Relaxed structures from a DFT study of the Rh vacancy at the 1/2⟨110⟩ edge dislocation in Rh (Fm-3m)

They can include metastable forms and reference structures, such as a clean host or a free molecule. Learned potentials proposed many of the starting structures, and made any amorphous part.

The defect in the perfect supercell (Rh287), relaxed in PBEsol with the first 48 atoms held:
287
Lattice="21.3903 0 0 10.6951 19.6482 0 0 0 9.2623" pbc="T T T"
Rh 5.348 6.549 0
Rh 8.021 6.549 0
Rh 10.695 6.549 0
Rh 13.369 6.549 0
Rh 9.358 2.183 0.772
Rh 17.38 8.733 0.772
Rh 20.053 8.733 0.772
Rh 22.727 8.733 0.772
Rh 20.053 15.282 0.772
Rh 8.021 4.366 1.544
Rh 10.695 4.366 1.544
Rh 18.717 10.916 1.544
Rh 21.39 10.916 1.544
Rh 9.358 0 2.316
Rh 6.685 6.549 2.316
Rh 9.358 6.549 2.316
Rh 12.032 6.549 2.316
Rh 20.053 13.099 2.316
Rh 16.043 8.733 3.087
Rh 18.717 8.733 3.087
Rh 21.39 8.733 3.087
Rh 24.064 8.733 3.087
Rh 9.358 4.366 3.859
Rh 20.053 10.916 3.859
Rh 5.348 6.549 4.631
Rh 8.021 6.549 4.631
Rh 10.695 6.549 4.631
Rh 13.369 6.549 4.631
Rh 9.358 2.183 5.403
Rh 17.38 8.733 5.403
Rh 20.053 8.733 5.403
Rh 22.727 8.733 5.403
Rh 20.053 15.282 5.403
Rh 8.021 4.366 6.175
Rh 10.695 4.366 6.175
Rh 18.717 10.916 6.175
Rh 21.39 10.916 6.175
Rh 9.358 0 6.947
Rh 6.685 6.549 6.947
Rh 9.358 6.549 6.947
Rh 12.032 6.549 6.947
Rh 20.053 13.099 6.947
Rh 16.043 8.733 7.719
Rh 18.717 8.733 7.719
Rh 21.39 8.733 7.719
Rh 24.064 8.733 7.719
Rh 9.358 4.366 8.49
Rh 20.053 10.916 8.49
Rh 5.343 0 0
Rh 10.697 -0.002 -0.001
Rh 13.373 0 0.001
Rh 16.044 6.547 0.001
Rh 18.717 6.548 0.002
Rh 21.39 6.548 0.002
Rh 24.063 6.548 0.001
Rh 16.04 13.1 -0.001
Rh 18.716 13.1 0
Rh 21.39 13.1 0
Rh 24.066 13.1 0
Rh 13.36 19.643 0.001
Rh 18.715 19.646 -0.001
Rh 26.746 19.643 0.002
Rh 9.357 15.315 0.75
Rh 1.331 2.174 0.768
Rh 4.009 2.181 0.772
Rh 6.683 2.182 0.772
Rh 12.033 2.182 0.772
Rh 14.707 2.181 0.772
Rh 17.386 2.173 0.769
Rh 20.054 2.177 0.768
Rh 6.684 8.733 0.771
Rh 9.358 8.733 0.769
Rh 12.032 8.733 0.771
Rh 14.706 8.732 0.771
Rh 25.401 8.732 0.771
Rh 12.017 15.293 0.762
Rh 14.699 15.286 0.77
Rh 17.377 15.282 0.771
Rh 22.729 15.282 0.772
Rh 25.408 15.285 0.77
Rh 28.09 15.293 0.764
Rh 2.667 4.356 1.541
Rh 5.346 4.365 1.543
Rh 13.371 4.365 1.544
Rh 16.05 4.355 1.541
Rh 18.719 4.364 1.546
Rh 21.389 4.364 1.546
Rh 8.022 10.917 1.541
Rh 10.695 10.918 1.541
Rh 13.368 10.918 1.541
Rh 16.041 10.916 1.544
Rh 24.065 10.916 1.544
Rh 26.739 10.918 1.542
Rh 10.673 17.465 1.509
Rh 13.355 17.467 1.548
Rh 16.038 17.465 1.545
Rh 18.715 17.465 1.543
Rh 21.392 17.465 1.543
Rh 24.068 17.465 1.547
Rh 29.432 17.465 1.512
Rh 26.751 17.467 1.551
Rh 4.006 -0.001 2.314
Rh 6.683 0 2.315
Rh 12.033 0 2.316
Rh 14.711 -0.002 2.314
Rh 4.01 6.548 2.316
Rh 14.708 6.547 2.315
Rh 17.381 6.547 2.316
Rh 20.054 6.546 2.319
Rh 22.727 6.546 2.316
Rh 9.358 13.111 2.309
Rh 12.029 13.104 2.312
Rh 14.703 13.101 2.313
Rh 17.378 13.099 2.315
Rh 22.728 13.099 2.315
Rh 25.403 13.101 2.314
Rh 28.078 13.104 2.313
Rh 12.028 19.644 2.31
Rh 28.079 19.645 2.312
Rh 30.748 19.636 2.304
Rh 2.672 2.18 3.089
Rh 5.347 2.182 3.087
Rh 8.021 2.183 3.088
Rh 10.695 2.183 3.088
Rh 13.37 2.182 3.088
Rh 16.044 2.18 3.089
Rh 18.718 2.178 3.085
Rh 21.39 2.178 3.085
Rh 5.348 8.734 3.087
Rh 8.022 8.735 3.085
Rh 10.694 8.735 3.086
Rh 13.368 8.734 3.087
Rh 10.691 15.288 3.085
Rh 13.364 15.284 3.083
Rh 16.04 15.282 3.087
Rh 18.716 15.282 3.087
Rh 21.39 15.281 3.087
Rh 24.066 15.282 3.087
Rh 26.742 15.284 3.085
Rh 29.416 15.287 3.087
Rh 4.009 4.364 3.858
Rh 6.683 4.366 3.859
Rh 12.033 4.365 3.859
Rh 14.707 4.364 3.859
Rh 17.38 4.364 3.861
Rh 20.054 4.354 3.867
Rh 22.727 4.365 3.861
Rh 6.684 10.917 3.856
Rh 9.358 10.928 3.851
Rh 12.031 10.917 3.856
Rh 14.704 10.918 3.859
Rh 17.379 10.916 3.859
Rh 22.728 10.916 3.86
Rh 25.402 10.918 3.86
Rh 12.02 17.466 3.858
Rh 14.703 17.465 3.858
Rh 17.378 17.465 3.858
Rh 20.053 17.465 3.859
Rh 22.728 17.465 3.86
Rh 25.403 17.465 3.859
Rh 28.087 17.465 3.859
Rh 30.749 17.465 3.858
Rh 5.345 0 4.631
Rh 8.021 0.001 4.631
Rh 10.695 0 4.632
Rh 13.371 -0.001 4.631
Rh 16.043 6.548 4.631
Rh 18.718 6.547 4.633
Rh 21.39 6.547 4.633
Rh 24.064 6.548 4.631
Rh 8.022 13.104 4.632
Rh 10.694 13.104 4.632
Rh 13.367 13.102 4.628
Rh 16.041 13.1 4.63
Rh 18.716 13.099 4.631
Rh 21.39 13.099 4.631
Rh 24.065 13.1 4.631
Rh 26.739 13.102 4.629
Rh 10.691 19.643 4.63
Rh 13.365 19.646 4.632
Rh 26.743 19.646 4.634
Rh 29.416 19.642 4.632
Rh 1.334 2.178 5.404
Rh 4.008 2.181 5.404
Rh 6.684 2.183 5.403
Rh 12.033 2.183 5.404
Rh 14.708 2.181 5.404
Rh 17.383 2.178 5.405
Rh 20.054 2.171 5.408
Rh 6.685 8.736 5.402
Rh 9.358 8.735 5.399
Rh 12.031 8.735 5.402
Rh 14.704 8.735 5.403
Rh 25.402 8.734 5.403
Rh 9.358 15.294 5.412
Rh 12.028 15.286 5.405
Rh 14.701 15.283 5.403
Rh 17.378 15.282 5.403
Rh 22.728 15.282 5.403
Rh 25.406 15.283 5.404
Rh 28.079 15.286 5.407
Rh 2.672 4.364 6.176
Rh 5.346 4.366 6.175
Rh 13.37 4.366 6.175
Rh 16.044 4.364 6.177
Rh 18.717 4.364 6.177
Rh 21.39 4.365 6.177
Rh 8.023 10.918 6.172
Rh 10.693 10.918 6.172
Rh 13.362 10.927 6.177
Rh 16.041 10.917 6.175
Rh 24.066 10.917 6.175
Rh 26.744 10.926 6.177
Rh 10.676 17.465 6.204
Rh 13.356 17.463 6.166
Rh 16.038 17.465 6.171
Rh 18.715 17.465 6.175
Rh 21.392 17.465 6.176
Rh 24.069 17.465 6.173
Rh 26.752 17.463 6.169
Rh 29.434 17.465 6.207
Rh 6.682 0 6.946
Rh 12.034 0 6.947
Rh 17.38 6.549 6.947
Rh 20.053 6.549 6.949
Rh 22.727 6.549 6.948
Rh 4.011 6.55 6.947
Rh 14.706 6.55 6.947
Rh 9.358 13.105 6.949
Rh 12.025 13.109 6.948
Rh 14.704 13.101 6.946
Rh 17.379 13.1 6.946
Rh 22.728 13.1 6.946
Rh 25.402 13.101 6.946
Rh 28.081 13.108 6.949
Rh 14.699 19.645 6.947
Rh 25.408 19.645 6.948
Rh 12.018 19.637 6.953
Rh 28.09 19.637 6.955
Rh 30.75 19.616 6.967
Rh 2.669 2.179 7.72
Rh 5.345 2.182 7.718
Rh 8.021 2.182 7.719
Rh 10.695 2.182 7.719
Rh 13.371 2.182 7.719
Rh 16.047 2.179 7.72
Rh 18.722 2.176 7.72
Rh 21.387 2.177 7.72
Rh 5.348 8.734 7.717
Rh 8.022 8.734 7.716
Rh 10.694 8.734 7.716
Rh 13.368 8.735 7.717
Rh 10.675 15.314 7.727
Rh 13.361 15.287 7.715
Rh 16.039 15.282 7.717
Rh 18.714 15.284 7.719
Rh 21.392 15.284 7.719
Rh 24.068 15.282 7.718
Rh 26.746 15.287 7.716
Rh 29.43 15.31 7.727
Rh 4.01 4.365 8.49
Rh 6.683 4.365 8.49
Rh 12.033 4.365 8.49
Rh 14.707 4.365 8.49
Rh 17.382 4.364 8.49
Rh 20.054 4.361 8.492
Rh 22.726 4.365 8.491
Rh 6.686 10.917 8.489
Rh 9.358 10.921 8.488
Rh 12.03 10.917 8.489
Rh 14.705 10.917 8.49
Rh 17.379 10.917 8.49
Rh 22.728 10.917 8.491
Rh 25.401 10.917 8.491
Rh 11.992 17.465 8.488
Rh 14.69 17.465 8.488
Rh 17.363 17.465 8.49
Rh 20.053 17.465 8.49
Rh 22.743 17.465 8.491
Rh 25.417 17.465 8.491
Rh 28.115 17.465 8.491
Rh 8.025 13.104 9.259
Rh 10.69 13.106 9.259
Rh 13.364 13.103 9.259
Rh 26.742 13.103 9.26
Rh 29.432 19.616 9.252
Rh 32.067 19.62 9.251
